Relaxed structures from a DFT study of Sn on Si's site next to interstitial O in SiO2 (P3221)

They can include metastable forms, forms that only their symmetry keeps from distorting, and reference structures, such as a clean host or a free molecule. Many lattices were held, and may come from another functional. Learned potentials proposed many of the starting structures, and made any amorphous part.

A supercell with the defect (97 O, 47 Si and 1 Sn atoms), relaxed in r2SCAN:
145
Lattice="-12.2981 4.2602 0 -2.4596 -12.7805 0 7.3788 4.2602 10.8321" pbc="T T T"
Si -6.034 -10.519 0.027
Si -11.001 -2.066 0.002
Si -6.093 -1.989 0.002
Si -8.546 2.301 0.001
Si -8.491 -6.273 0.062
O -7.001 -6.003 0.623
O -2.167 -6.011 0.574
O -11.998 2.475 0.627
O -7.081 2.553 0.634
O -4.558 -10.333 0.667
O -9.544 -1.831 0.65
O -4.632 -1.798 0.656
O -2.168 -2.522 1.144
O -4.577 -6.766 1.17
O -11.666 -5.438 1.167
O -12.013 -2.516 1.171
O -7.08 -2.542 1.158
O -9.524 1.763 1.173
O -4.608 1.817 1.188
O -9.364 -6.752 1.348
O -2.129 -11.114 1.437
Si -6.038 -6.531 1.811
Si -1.192 -6.537 1.756
Si -8.53 -2.293 1.817
Si -3.622 -2.303 1.814
Si -10.995 1.99 1.794
Si -6.084 2.044 1.802
Si -3.641 -10.814 1.918
Si -10.758 -6.478 2.094
O -6.577 -7.918 2.437
O -1.713 -7.939 2.372
O -11.543 -7.843 2.418
O -11.505 0.601 2.437
O -6.608 0.652 2.426
O -9.034 -3.67 2.502
O -4.115 -3.687 2.488
O -1.759 0.599 2.528
O -1.117 -5.421 2.931
O 1.35 -1.119 2.93
O -3.623 -9.65 3.042
O -5.991 -5.435 2.997
O -3.587 -1.192 2.99
O -8.455 -1.145 2.956
O -6.037 3.16 2.973
O -10.647 -5.573 3.415
Si -7.528 -8.497 3.611
Si -2.617 -8.51 3.586
Si -0.172 -4.282 3.576
Si -7.523 0.011 3.594
Si -10.03 4.293 3.578
Si -5.076 -4.281 3.65
Si -2.692 -0.042 3.674
Si -9.812 -4.24 3.798
O -8.435 -7.317 4.243
O -3.486 -7.296 4.179
O -6.038 -3.131 4.248
O -1.091 -3.112 4.2
O -8.461 1.145 4.256
O -3.633 1.103 4.305
O 1.344 1.165 4.252
O -10.821 -3.126 4.361
O -6.563 -0.608 4.736
O -9.087 3.664 4.726
O -1.663 -9.105 4.751
O 0.745 -4.895 4.759
O -1.754 -0.654 4.84
O -4.149 3.638 4.776
O -4.188 -4.886 4.865
O -8.773 -4.74 4.929
Si -3.585 -6.278 5.423
Si -6.081 -1.997 5.402
Si -1.169 -2.044 5.411
Si -8.552 2.297 5.387
Si -3.657 2.252 5.443
Si 1.293 2.288 5.415
Si -8.441 -6.238 5.455
Si 1.319 -6.221 5.468
O -4.606 -1.817 6.027
O -7.095 2.615 6.009
O -6.966 -6.162 6.076
O -2.143 -6.003 6.092
O 0.285 -1.771 6.051
O -9.544 -1.643 6.128
O -2.199 2.465 6.093
O 2.749 2.504 6.069
O -4.531 -6.976 6.536
O 0.317 -6.742 6.621
O -2.147 -2.634 6.554
O 2.753 -2.467 6.562
O -7.096 -2.435 6.581
O -4.673 1.778 6.605
O 0.282 1.798 6.573
O -7.058 6.071 6.565
Si -5.981 -6.754 7.2
Si -3.601 -2.337 7.183
Si 1.299 -2.235 7.224
Si -6.15 2.035 7.185
Si 3.775 2.012 7.213
Si -1.145 -6.514 7.259
Si -8.54 -2.221 7.259
Si -1.166 2.005 7.25
O -6.782 0.646 7.708
O -4.148 -3.707 7.842
O -4.127 4.665 7.811
O -1.658 -7.905 7.89
O 3.213 -7.877 7.854
O 0.775 -3.607 7.892
O -1.63 0.618 7.924
O 3.277 0.622 7.865
O -3.488 -1.164 8.281
O -5.864 -5.687 8.388
O -1.066 -5.405 8.431
O 1.368 -1.097 8.369
O -6.09 3.066 8.43
O -1.097 3.14 8.402
O 3.822 3.126 8.382
O 3.814 -5.416 8.485
Si -5.117 -4.386 8.947
Si 2.305 -8.519 9.028
Si 4.634 -4.109 8.968
Si -2.594 -0.055 9.036
Si 2.292 0.054 9.02
Si -5.084 4.18 9.027
Si -0.158 4.28 9.049
Si -0.125 -4.26 9.067
O -6.299 -3.363 9.354
O 3.672 -2.942 9.532
O 1.345 1.222 9.604
O -5.969 5.383 9.637
O 1.376 -7.392 9.709
O -3.565 1.065 9.679
O -1.085 5.451 9.659
O -1.083 -3.168 9.766
O 0.868 -4.871 10.189
O -4.209 -4.846 10.213
O -1.671 -0.664 10.217
O -6.692 -0.23 10.201
O -4.143 3.579 10.19
O 5.71 3.619 10.17
O 0.75 3.676 10.247
O 3.175 -0.512 10.258
Sn -6.121 -1.991 10.702
O -4.151 -1.96 10.704
Si 3.724 -1.929 10.804
Si 6.224 2.233 10.812
